Relaxed structures from a DFT study of interstitial H near the interface of amorphous Al2O3 on amorphous InGaZn4O7

They can include metastable forms and reference structures, such as a clean host or a free molecule. Learned potentials proposed many of the starting structures, and made any amorphous part.

A periodic cell (Al52Ga11HIn11O155Zn44, charge -1), relaxed in r2SCAN:
274
Lattice="11 0 0 0 11 0 0 0 25.5228" pbc="T T T"
Al 3.62 1.352 0.046
Zn 3.563 4.4 0.056
Zn 0.56 1.339 0.23
O 5.517 3.898 0.17
O 8.556 7.75 0.158
Al 10.678 4.582 0.349
Zn 2.22 6.99 0.406
Zn 5.078 8.627 0.382
Ga 6.637 0.496 0.522
Zn 10.503 7.902 0.462
O 6.999 9.726 0.575
In 7.551 5.802 0.674
O 3.199 8.853 0.79
Zn 8.62 2.286 1.439
O 2.985 5.609 1.437
O 5.996 7.195 1.419
O 3.971 1.855 1.701
O 10.429 1.552 1.843
O 6.876 1.355 2.127
O 7.764 3.964 2.063
O 10.861 4.473 2.133
O 0.88 7.6 2.088
In 7.747 8.442 2.118
In 5.699 3.191 2.296
Zn 4.458 6.51 2.398
O 8.662 6.574 2.523
Zn 1.363 5.687 2.606
Zn 2.369 8.909 2.656
Zn 10.753 10.886 2.817
O 9.555 9.351 2.941
O 1.698 10.7 2.997
Ga 3.072 0.963 3.077
Zn 0.353 2.777 3.179
O 4.865 4.865 3.322
In 8.968 4.817 3.626
Zn 10.523 7.702 3.555
O 3.804 7.913 3.624
O 6.962 9.582 3.644
O 2.192 2.462 3.789
O 4.425 10.991 3.843
Zn 6.336 0.629 3.875
O 5.531 2.505 4.398
O 1.954 5.48 4.463
Zn 5.268 8.973 4.454
Ga 8.661 10.005 4.596
O 10.215 3.373 4.692
O 10.297 0.161 4.782
In 3.416 3.857 4.755
Zn 5.761 5.772 4.812
O 0.957 8.406 4.839
O 9.982 6.312 5.002
Zn 2.623 7.304 5.094
O 7.593 5.04 5.249
Zn 1.018 10.341 5.315
O 7.683 0.402 5.375
O 6.384 7.411 5.544
Zn 4.348 0.563 5.725
In 0.378 4.824 5.776
O 8.961 8.635 5.788
Zn 9.448 1.547 5.923
Ga 8.154 6.865 5.9
O 4.705 4.725 6.08
O 2.486 0.304 6.168
In 6.499 3.267 6.17
O 5.04 9.743 6.231
O 1.835 3.575 6.639
In 10.793 7.972 6.608
O 3.268 7.751 6.844
Zn 6.648 10.758 6.931
O 5.495 1.442 7.06
Zn 1.509 1.658 7.052
O 8.264 2.5 7.109
Zn 5.361 8.08 7.231
O 0.606 6.207 7.409
O 0.805 9.581 7.39
Zn 2.923 9.649 7.395
O 10.697 1.441 7.592
O 8.75 6.88 7.719
H 3.945 3.339 8.034
Zn 4.684 4.936 8.072
O 6.401 4.063 8.18
Zn 2.412 6.785 8.243
O 6.76 9.546 8.421
Zn 9.78 2.885 8.53
Ga 2.218 3.779 8.531
O 5.559 6.675 8.525
Zn 4.212 1.347 8.564
Zn 7.037 2.328 8.746
Zn 0.088 10.839 8.674
Zn 7.368 5.636 8.818
Zn 10.346 5.706 8.93
O 3.877 10.396 8.934
O 2.381 1.964 8.979
In 8.375 8.481 9.159
O 0.516 4.018 9.337
O 8.88 4.478 9.347
O 3.063 5.25 9.3
O 9.518 10.131 9.689
O 2.241 7.861 9.781
O 5.703 1.427 9.914
Zn 5.678 10.24 10.023
O 8.59 2.042 10.058
O 10.414 7.153 10.237
O 1.119 10.92 10.337
O 7.524 7.053 10.415
Zn 5.51 7.243 10.364
In 2.848 9.636 10.675
Ga 8.555 0.369 10.799
In 2.102 1.668 11.04
Ga 1.068 7.286 11.038
Ga 8.45 3.689 11.077
O 4.753 8.816 11.211
O 6.627 3.913 11.335
Zn 0.435 4.407 11.279
Zn 3.459 5.119 11.266
O 7.157 10.362 11.318
Ga 5.429 2.485 11.375
Zn 10.753 9.95 11.447
O 3.724 3.186 11.583
Zn 8.982 6.929 11.721
O 3.481 0.31 11.837
O 9.639 4.936 11.836
O 4.95 6.14 11.964
O 1.681 5.799 12.057
O 1.181 8.787 12.09
O 9.729 0.407 12.208
O 0.691 2.692 12.163
O 9.383 8.633 12.653
Zn 6.491 5.309 12.753
O 8.454 2.666 12.883
Zn 4.734 7.853 12.957
Zn 7.729 9.593 12.993
O 5.641 1.626 13.126
Ga 10.166 1.978 13.12
Al 4.121 0.55 13.428
O 8.015 6.225 13.609
Zn 0.001 8.569 13.704
Zn 9.686 5.273 13.775
O 3.021 7.535 13.885
Zn 4.286 3.291 13.973
Al 1.995 6.088 13.999
Ga 7.105 2.433 14.101
Zn 1.549 2.712 14.144
O 6.337 8.322 14.097
O 2.707 4.448 14.226
O 3.18 1.685 14.287
O 6.173 4.08 14.317
O 0.218 6.666 14.256
O 4.224 9.995 14.337
O 0.205 1.241 14.396
O 10.526 3.728 14.411
O 7.21 10.633 14.599
O 1.233 9.62 14.849
Al 2.858 8.925 14.937
Al 7.574 7.313 14.955
Al 5.786 9.757 15.241
Al 0.369 0.005 15.548
O 7.791 1.894 15.756
O 9.028 7.842 15.844
Al 8.125 0.186 15.965
Al 5.889 4.776 16.034
O 4.35 5.701 16.005
O 1.842 6.026 16.013
O 9.714 10.433 15.958
O 4.577 3.252 16.13
Al 10.75 3.782 16.124
Al 2.972 4.434 16.133
Al 0.203 6.707 16.076
O 6.832 6.372 16.23
O 1.487 3.267 16.262
O 5.318 0.169 16.547
O 10.103 5.428 16.608
O 3.183 8.43 16.591
O 6.34 8.903 16.698
O 7.385 4.154 16.97
Al 9.726 8.973 16.965
O 0.903 0.541 17.056
Al 4.822 1.794 17.082
O 0.325 8.196 17.079
O 9.841 2.861 17.248
Al 3.485 6.497 17.388
Al 1.609 2.006 17.527
Al 7.948 2.534 17.517
Al 8.519 5.388 17.523
O 7.727 0.019 17.716
Al 6.404 7.463 17.788
Al 1.921 8.665 17.829
O 3.278 1.542 17.936
O 3.068 4.723 17.929
Al 6.065 10.253 17.969
O 6.149 2.336 18.192
O 5.003 6.569 18.429
O 7.761 6.609 18.574
O 2.408 7.204 18.626
O 9.473 9.438 18.668
O 2.209 10.046 18.844
O 1.081 2.941 18.927
O 8.764 1.907 19.099
Al 10.179 3.08 19.102
O 9.15 4.581 19.084
O 5.978 8.829 19.078
Al 8.926 0.145 19.235
O 5.078 0.136 19.328
Al 3.32 0.355 19.253
Al 2.498 4.186 19.482
Al 5.726 3.094 19.708
O 6.438 4.689 20.045
O 3.929 3.099 20.103
O 1.123 5.298 20.07
Al 8.171 5.627 20.147
Al 5.178 5.933 20.067
Al 9.996 8.506 20.061
O 0.722 8.416 20.155
O 10.668 0.262 20.264
Al 2.016 6.965 20.335
Al 1.174 10.15 20.429
O 9.335 6.992 20.463
O 3.559 5.577 20.634
Al 5.035 8.643 20.567
O 7.748 10.807 20.556
O 2.442 0.425 20.799
Al 6.097 0.343 20.862
O 10.514 3.038 20.942
O 3.305 8.336 20.98
O 5.9 2.069 21.141
O 5.848 7.154 21.182
Al 0.558 4.367 21.427
O 9.512 9.189 21.641
Al 10.735 1.438 21.671
O 5.294 9.982 21.663
Al 4.254 2.629 21.845
O 2.176 3.764 22.043
O 8.361 5.548 22.021
O 1.827 6.643 22.143
Al 9.024 7.298 22.188
Al 8.399 10.485 22.227
O 0.941 10.074 22.369
O 9.226 1.13 22.526
Al 3.276 5.333 22.509
Al 2.342 0.322 22.594
O 3.957 1.148 22.774
O 4.708 4.082 22.811
Al 2.971 8.068 22.756
O 1.06 1.624 22.931
O 6.832 0.322 22.996
O 10.775 4.817 22.965
O 7.625 7.944 22.997
Al 5.97 7.215 23.08
O 4.207 6.823 23.157
Al 8.943 4.584 23.343
O 10.433 7.494 23.272
O 7.544 3.375 23.397
Al 10.611 9.309 23.386
Al 5.066 10.561 23.391
O 3.254 9.842 23.488
Al 7.894 1.657 23.561
Al 0.817 6.359 23.669
Al 1.643 3.266 23.78
O 8.959 9.947 23.895
Al 6.031 4.216 24.002
O 2.27 5.088 24.089
O 5.746 8.862 24.094
O 6.538 5.877 24.199
O 1.94 7.862 24.236
Al 7.694 8.887 24.555
O 3.027 2.744 24.762
Al 2.116 9.57 25.018
O 5.046 0.412 25.083
O 0.394 3.161 25.11
O 9.068 4.731 25.124
O 0.292 9.53 25.097
O 8.013 1.47 25.284
O 0.331 6.151 25.429
O 2.17 0.331 25.471

A periodic cell (Al52Ga11HIn11O155Zn44, charge -1), relaxed in r2SCAN:
274
Lattice="11 0 0 0 11 0 0 0 25.5228" pbc="T T T"
Al 3.618 1.348 0.039
Zn 3.557 4.395 0.059
Zn 0.557 1.339 0.228
O 5.514 3.896 0.169
O 8.555 7.748 0.154
Al 10.674 4.579 0.355
Zn 2.217 6.989 0.404
Zn 5.075 8.624 0.375
Ga 6.639 0.491 0.509
Zn 10.501 7.899 0.454
O 6.997 9.721 0.564
In 7.548 5.803 0.673
O 3.196 8.854 0.784
Zn 8.607 2.284 1.434
O 2.973 5.606 1.437
O 5.987 7.196 1.421
O 3.958 1.856 1.693
O 10.419 1.555 1.837
O 6.873 1.346 2.109
O 7.758 3.966 2.062
O 10.849 4.476 2.142
O 0.874 7.605 2.085
In 7.742 8.449 2.112
In 5.697 3.182 2.29
Zn 4.447 6.511 2.398
O 8.64 6.574 2.517
Zn 1.352 5.695 2.606
Zn 2.369 8.918 2.644
Zn 10.737 10.888 2.805
O 9.547 9.354 2.939
O 1.68 10.7 2.996
Ga 3.055 0.966 3.064
Zn 0.32 2.776 3.185
O 4.827 4.854 3.316
Zn 10.507 7.7 3.541
In 8.942 4.824 3.635
O 3.792 7.918 3.617
O 6.963 9.61 3.627
O 2.163 2.459 3.775
O 4.388 10.989 3.844
Zn 6.307 0.633 3.871
O 5.57 2.492 4.358
Zn 5.288 8.942 4.435
O 1.941 5.5 4.471
Ga 8.647 10.032 4.587
O 10.191 3.375 4.713
In 3.374 3.856 4.731
O 10.286 0.179 4.774
Zn 5.739 5.715 4.807
O 0.918 8.417 4.843
O 9.952 6.325 4.981
Zn 2.602 7.349 5.099
O 7.578 5.032 5.27
Zn 0.996 10.354 5.288
O 7.708 0.465 5.354
O 6.309 7.373 5.516
Zn 4.302 0.479 5.741
In 0.362 4.844 5.778
O 8.888 8.646 5.783
Zn 9.435 1.601 5.909
Ga 8.085 6.873 5.896
O 4.728 4.581 6.073
O 2.441 0.281 6.213
In 6.461 3.234 6.182
O 5.216 9.797 6.173
O 1.799 3.533 6.63
In 10.721 7.979 6.583
O 3.241 7.95 6.804
Zn 6.713 10.846 6.937
O 5.412 1.473 7.047
Zn 1.522 1.667 7.116
O 8.203 2.496 7.154
Zn 5.293 8.191 7.223
H 2.908 5.44 7.268
O 0.467 6.218 7.413
O 0.678 9.595 7.403
Zn 2.712 9.684 7.498
O 10.68 1.495 7.6
O 8.647 6.89 7.723
Zn 4.611 5.131 8
Zn 2.446 6.742 8.137
O 6.224 4.07 8.23
Zn 9.728 2.905 8.537
Ga 2.1 3.974 8.501
O 5.558 6.795 8.508
O 6.786 9.692 8.478
Zn 4.254 1.235 8.578
Zn 10.991 10.878 8.659
Zn 6.998 2.394 8.803
Zn 7.283 5.634 8.818
O 2.586 2.181 8.902
Zn 10.233 5.737 8.925
O 3.848 10.35 8.938
In 8.32 8.497 9.156
O 0.451 4.066 9.347
O 8.793 4.479 9.345
O 3.28 4.967 9.5
O 2.281 7.769 9.705
O 9.505 10.123 9.722
O 5.7 1.409 9.949
O 8.575 2.045 10.074
Zn 5.695 10.234 10.092
O 10.412 7.149 10.247
O 1.17 10.984 10.238
O 7.509 7.064 10.432
Zn 5.486 7.219 10.389
In 2.84 9.6 10.674
Ga 8.553 0.376 10.831
In 2.181 1.706 10.967
Ga 1.094 7.24 10.981
Ga 8.446 3.685 11.1
O 4.746 8.813 11.223
Zn 0.448 4.407 11.306
Ga 5.465 2.445 11.431
O 6.628 3.894 11.371
Zn 3.515 5.039 11.403
Zn 10.794 9.976 11.39
O 7.161 10.387 11.392
Zn 8.985 6.944 11.722
O 3.466 0.289 11.843
O 3.776 3.114 11.774
O 9.642 4.929 11.829
O 4.981 6.147 12.015
O 1.208 8.785 11.993
O 0.75 2.678 12.14
O 1.691 5.795 12.065
O 9.795 0.423 12.179
O 9.417 8.643 12.648
Zn 6.515 5.301 12.787
O 8.474 2.641 12.89
Zn 4.753 7.861 12.986
Zn 7.766 9.578 13.029
Ga 10.208 1.989 13.108
O 5.677 1.568 13.159
Al 4.124 0.529 13.434
O 8.041 6.23 13.617
Zn 0.049 8.576 13.655
Zn 9.709 5.281 13.771
O 3.017 7.534 13.877
Zn 4.296 3.259 13.971
Al 1.998 6.083 14.007
Ga 7.128 2.41 14.117
Zn 1.595 2.681 14.137
O 6.363 8.317 14.109
O 2.72 4.441 14.224
O 0.225 6.68 14.242
O 6.193 4.056 14.327
O 4.247 9.97 14.335
O 0.222 1.245 14.399
O 3.209 1.64 14.352
O 10.552 3.728 14.389
O 7.24 10.618 14.622
O 1.254 9.62 14.816
Al 2.873 8.918 14.94
Al 7.593 7.307 14.97
Al 5.806 9.754 15.251
Al 0.39 10.997 15.537
O 7.812 1.883 15.771
O 9.046 7.83 15.861
Al 8.15 0.179 15.982
Al 5.894 4.763 16.038
O 4.359 5.702 16.002
O 1.837 6.019 15.998
O 9.738 10.427 15.962
O 4.591 3.255 16.139
Al 10.766 3.775 16.107
Al 2.981 4.431 16.127
Al 0.198 6.713 16.063
O 6.848 6.359 16.235
O 1.501 3.259 16.254
O 5.332 0.159 16.549
O 10.107 5.419 16.589
O 3.193 8.422 16.592
O 6.348 8.889 16.705
O 0.933 0.525 17.046
O 7.393 4.146 16.975
Al 9.746 8.971 16.971
Al 4.833 1.785 17.077
O 0.344 8.197 17.072
O 9.861 2.857 17.239
Al 3.499 6.491 17.392
Al 1.625 1.996 17.517
Al 7.962 2.533 17.521
Al 8.525 5.387 17.514
O 7.741 10.999 17.725
Al 6.413 7.455 17.797
Al 1.933 8.66 17.831
O 3.292 1.537 17.936
O 3.072 4.722 17.923
Al 6.075 10.243 17.975
O 6.161 2.324 18.192
O 5.014 6.557 18.432
O 7.773 6.603 18.577
O 2.42 7.198 18.626
O 9.489 9.429 18.672
O 2.221 10.04 18.847
O 1.095 2.931 18.919
O 8.782 1.899 19.091
Al 10.196 3.076 19.092
O 9.162 4.574 19.074
O 5.985 8.819 19.084
Al 8.938 0.137 19.237
O 5.087 0.128 19.33
Al 3.329 0.352 19.254
Al 2.503 4.178 19.475
Al 5.733 3.086 19.706
O 6.447 4.68 20.044
O 3.935 3.096 20.099
O 1.13 5.291 20.064
Al 8.183 5.616 20.143
Al 5.186 5.922 20.072
Al 10.007 8.495 20.063
O 0.733 8.409 20.154
O 10.675 0.255 20.262
Al 2.025 6.956 20.334
Al 1.181 10.145 20.428
O 9.349 6.98 20.464
O 3.564 5.572 20.634
Al 5.038 8.636 20.57
O 7.754 10.802 20.554
O 2.446 0.423 20.798
Al 6.103 0.338 20.865
O 10.524 3.033 20.934
O 3.309 8.33 20.981
O 5.903 2.064 21.14
O 5.851 7.146 21.185
Al 0.564 4.363 21.424
O 9.517 9.182 21.639
Al 10.739 1.435 21.666
O 5.296 9.976 21.663
Al 4.256 2.626 21.843
O 2.181 3.759 22.043
O 8.364 5.541 22.019
O 1.828 6.635 22.142
Al 9.026 7.29 22.186
Al 8.404 10.48 22.224
O 0.944 10.069 22.368
O 9.229 1.128 22.518
Al 3.278 5.327 22.509
Al 2.343 0.321 22.593
O 3.959 1.145 22.771
O 4.711 4.078 22.809
Al 2.972 8.062 22.755
O 1.06 1.621 22.931
O 6.833 0.317 22.989
O 10.778 4.808 22.964
O 7.627 7.937 22.994
Al 5.971 7.21 23.079
O 4.208 6.818 23.159
Al 8.944 4.579 23.344
O 10.434 7.487 23.272
O 7.543 3.373 23.395
Al 10.613 9.303 23.382
Al 5.065 10.555 23.388
O 3.254 9.838 23.485
Al 7.895 1.655 23.552
Al 0.818 6.352 23.668
Al 1.641 3.265 23.779
O 8.96 9.943 23.89
Al 6.031 4.213 24.002
O 2.27 5.085 24.088
O 5.745 8.856 24.088
O 6.538 5.874 24.2
O 1.938 7.858 24.233
Al 7.695 8.882 24.549
O 3.027 2.742 24.755
Al 2.113 9.568 25.012
O 5.044 0.407 25.077
O 0.396 3.162 25.114
O 9.067 4.727 25.125
O 0.29 9.527 25.092
O 8.017 1.465 25.274
O 0.33 6.146 25.43
O 2.166 0.329 25.466

A periodic cell (Al52Ga11HIn11O155Zn44, net moment 1 μB), relaxed in r2SCAN:
274
Lattice="11 0 0 0 11 0 0 0 25.5228" pbc="T T T"
Al 3.602 1.355 0.025
Zn 3.528 4.394 0.039
O 5.484 3.896 0.125
Zn 0.533 1.328 0.178
O 8.555 7.744 0.152
Al 10.661 4.579 0.339
Zn 2.245 6.96 0.367
Zn 10.514 7.905 0.435
Zn 5.082 8.591 0.376
Ga 6.643 0.484 0.453
In 7.55 5.811 0.644
O 7 9.715 0.569
O 3.202 8.839 0.778
Zn 8.601 2.288 1.405
O 2.97 5.599 1.453
O 5.985 7.17 1.452
O 3.93 1.904 1.677
O 10.406 1.533 1.812
O 7.731 3.984 2.019
O 6.841 1.344 2.059
O 10.816 4.472 2.131
O 0.864 7.621 2.095
In 7.765 8.435 2.098
In 5.691 3.203 2.182
Zn 4.449 6.467 2.433
O 8.681 6.581 2.547
Zn 1.311 5.703 2.578
Zn 2.38 8.887 2.606
Zn 10.748 10.887 2.78
O 9.554 9.353 2.957
Ga 3.019 1.061 3.066
O 1.741 10.687 3.068
Zn 0.259 2.78 3.161
O 4.768 4.77 3.365
Zn 10.483 7.658 3.542
In 8.897 4.8 3.628
O 3.806 7.92 3.644
O 6.962 9.533 3.649
Zn 6.475 0.478 3.774
O 2.09 2.501 3.808
O 4.48 0.494 3.998
O 6.038 2.593 4.333
H 5.228 2.062 4.479
O 1.818 5.564 4.492
Zn 5.398 8.736 4.501
Ga 8.725 9.992 4.622
O 10.13 3.342 4.714
O 10.328 0.163 4.774
In 3.191 3.982 4.791
Zn 5.736 5.611 4.84
O 0.882 8.399 4.888
O 9.894 6.325 5.043
Zn 2.575 7.375 5.11
Zn 1.061 10.332 5.138
O 7.575 4.974 5.32
O 7.748 0.41 5.351
O 6.313 7.271 5.579
In 0.254 4.819 5.808
Zn 4.234 0.332 5.885
Zn 9.462 1.576 5.918
Ga 8.109 6.837 5.937
O 8.873 8.642 5.853
O 4.66 4.523 6.13
O 5.22 9.707 6.154
O 2.378 0.143 6.276
In 6.555 3.252 6.315
O 1.815 3.593 6.649
In 10.713 7.947 6.637
O 3.25 7.764 6.872
Zn 6.731 10.81 6.92
O 5.427 1.448 7.011
Zn 1.552 1.645 7.058
O 8.239 2.397 7.238
Zn 5.316 8.181 7.312
O 0.56 6.162 7.462
O 10.733 1.483 7.599
Zn 2.655 9.551 7.584
O 0.694 9.406 7.651
O 8.717 6.872 7.758
Zn 4.701 5.108 7.998
Zn 2.333 6.784 8.246
O 6.273 4.04 8.299
Ga 1.993 3.841 8.525
O 6.777 9.645 8.467
Zn 4.283 1.191 8.575
Zn 9.754 2.866 8.588
O 5.589 6.76 8.554
Zn 0.009 10.87 8.678
O 2.601 2.127 8.877
Zn 7.045 2.343 8.88
Zn 7.319 5.645 8.903
O 3.864 10.3 8.922
Zn 10.254 5.722 8.976
O 3.126 5.132 9.135
In 8.374 8.516 9.164
O 0.422 3.989 9.44
O 8.811 4.472 9.373
O 9.507 10.16 9.759
O 2.388 7.742 9.871
O 5.699 1.399 9.956
O 8.612 2.051 10.13
Zn 5.725 10.241 10.109
O 10.434 7.161 10.263
O 1.181 10.994 10.268
O 7.53 7.096 10.444
Zn 5.521 7.29 10.411
In 2.862 9.629 10.719
Ga 8.568 0.389 10.896
In 2.155 1.723 10.978
Ga 8.445 3.697 11.14
Ga 1.083 7.285 11.055
Zn 3.468 5.13 11.228
O 4.779 8.858 11.265
Ga 5.413 2.492 11.402
O 6.616 3.914 11.362
Zn 0.425 4.414 11.398
Zn 10.806 10.013 11.43
O 7.161 10.413 11.421
O 3.712 3.208 11.518
O 3.497 0.341 11.825
Zn 8.986 6.963 11.752
O 9.624 4.963 11.859
O 4.941 6.151 11.956
O 1.708 5.793 12.053
O 1.202 8.828 12.053
O 0.737 2.676 12.179
O 9.796 0.428 12.251
O 9.403 8.655 12.667
Zn 6.474 5.32 12.778
O 8.462 2.658 12.899
Zn 4.741 7.854 12.994
O 5.638 1.648 13.14
Zn 7.747 9.578 13.051
Ga 10.194 2.01 13.162
Al 4.13 0.549 13.428
O 8 6.245 13.619
Zn 0.016 8.599 13.701
Zn 9.671 5.308 13.809
O 3.011 7.546 13.879
Al 2.007 6.086 14.021
Ga 7.114 2.441 14.12
Zn 1.588 2.701 14.149
Zn 4.313 3.28 14.054
O 6.337 8.328 14.117
O 2.726 4.443 14.228
O 0.224 6.685 14.236
O 3.204 1.674 14.312
O 6.186 4.09 14.338
O 4.229 9.995 14.334
O 10.524 3.747 14.395
O 0.214 1.28 14.454
O 7.205 10.645 14.617
O 1.242 9.642 14.839
Al 2.86 8.935 14.941
Al 7.57 7.321 14.979
Al 5.783 9.77 15.261
Al 0.372 0.011 15.568
O 7.798 1.901 15.766
O 9.04 7.835 15.847
Al 8.131 0.193 15.977
O 4.348 5.708 16.006
O 1.828 6.022 15.993
O 9.715 10.431 15.957
Al 10.752 3.778 16.114
Al 2.963 4.445 16.144
Al 5.892 4.785 16.058
Al 0.19 6.718 16.062
O 4.586 3.261 16.152
O 6.832 6.377 16.247
O 1.49 3.268 16.262
O 5.314 0.167 16.555
O 10.098 5.426 16.588
O 3.188 8.43 16.588
O 6.356 8.906 16.706
O 7.386 4.158 16.983
Al 9.729 8.974 16.969
O 0.9 0.533 17.083
Al 4.825 1.793 17.096
O 0.331 8.203 17.069
O 9.846 2.863 17.245
Al 3.5 6.504 17.398
Al 1.606 2.006 17.532
Al 7.95 2.539 17.527
Al 8.524 5.393 17.525
O 7.729 0.026 17.723
Al 6.411 7.471 17.804
Al 1.924 8.667 17.826
O 3.276 1.546 17.936
O 3.065 4.735 17.93
Al 6.071 10.257 17.978
O 6.153 2.335 18.199
O 5.012 6.568 18.435
O 7.771 6.616 18.58
O 2.412 7.207 18.622
O 9.468 9.436 18.667
O 2.219 10.042 18.844
O 1.083 2.947 18.93
O 8.768 1.911 19.102
Al 10.182 3.084 19.098
O 9.157 4.585 19.081
O 5.975 8.832 19.083
Al 8.928 0.147 19.236
O 5.077 0.141 19.328
Al 3.319 0.358 19.25
Al 2.497 4.191 19.482
Al 5.73 3.095 19.714
O 6.44 4.691 20.049
O 3.929 3.103 20.099
O 1.118 5.306 20.06
Al 8.175 5.628 20.145
Al 5.176 5.929 20.073
O 0.72 8.418 20.144
Al 9.994 8.504 20.057
O 10.665 0.26 20.257
Al 2.008 6.969 20.328
Al 1.172 10.151 20.417
O 9.346 6.987 20.466
O 3.552 5.58 20.63
Al 5.023 8.644 20.564
O 7.742 10.804 20.553
O 2.432 0.434 20.79
Al 6.092 0.342 20.86
O 10.507 3.043 20.941
O 3.294 8.339 20.977
O 5.897 2.068 21.146
O 5.837 7.156 21.183
Al 0.549 4.376 21.413
O 9.512 9.188 21.64
Al 10.727 1.439 21.658
O 5.283 9.982 21.661
Al 4.246 2.627 21.838
O 2.162 3.769 22.036
O 8.351 5.554 22.018
O 1.814 6.646 22.139
Al 9.019 7.3 22.185
Al 8.393 10.481 22.221
O 0.941 10.067 22.36
O 9.217 1.129 22.508
Al 3.265 5.337 22.5
Al 2.333 0.322 22.58
Al 2.956 8.07 22.747
O 3.946 1.147 22.768
O 4.694 4.088 22.794
O 1.046 1.617 22.931
O 6.822 0.318 22.994
O 10.771 4.821 22.958
O 7.616 7.947 22.988
Al 5.957 7.223 23.07
O 4.193 6.828 23.157
Al 8.942 4.582 23.326
O 10.421 7.496 23.281
O 7.533 3.385 23.375
Al 10.605 9.312 23.372
Al 5.049 10.559 23.382
Al 7.881 1.668 23.525
O 3.242 9.845 23.487
Al 0.803 6.358 23.66
Al 1.621 3.267 23.761
O 8.953 9.948 23.892
Al 6.021 4.228 23.969
O 2.261 5.095 24.086
O 5.738 8.86 24.094
O 6.521 5.888 24.195
O 1.926 7.864 24.232
Al 7.691 8.883 24.542
O 3.003 2.739 24.737
Al 2.111 9.57 25.01
O 5.027 0.409 25.073
O 0.377 3.162 25.099
O 9.06 4.734 25.105
O 0.286 9.543 25.088
O 8.015 1.478 25.247
O 0.331 6.146 25.434
O 2.162 0.321 25.503
